Relaxed crystal structures

Hf2Ta3B6 (Cmmm), relaxed in r2SCAN:
{"group": "Cmmm", "cell": {"a": 3.159, "b": 23.236, "c": 3.348}, "sites": [["Ta", "2a", 0, 0, 0], ["Ta", "4i", 0, 0.3893, 0], ["Hf", "4j", 0, 0.1924, 0.5], ["B", "4i", 0, 0.2709, 0], ["B", "4j", 0, 0.0803, 0.5], ["B", "4j", 0, 0.4613, 0.5]]}

TaAuBe (Cmcm), relaxed in r2SCAN:
{"group": "Cmcm", "cell": {"a": 3.43, "b": 14.481, "c": 3.407}, "sites": [["Ta", "4c", 0, 0.0885, 0.25], ["Au", "4c", 0, 0.3008, 0.25], ["Be", "4c", 0, 0.4625, 0.25]]}

TaAuBe (Pnma), relaxed in r2SCAN:
{"group": "Pnma", "cell": {"a": 6.403, "b": 3.592, "c": 7.332}, "sites": [["Ta", "4c", 0.0263, 0.25, 0.6651], ["Au", "4c", 0.15, 0.25, 0.063], ["Be", "4c", 0.7607, 0.25, 0.1312]]}
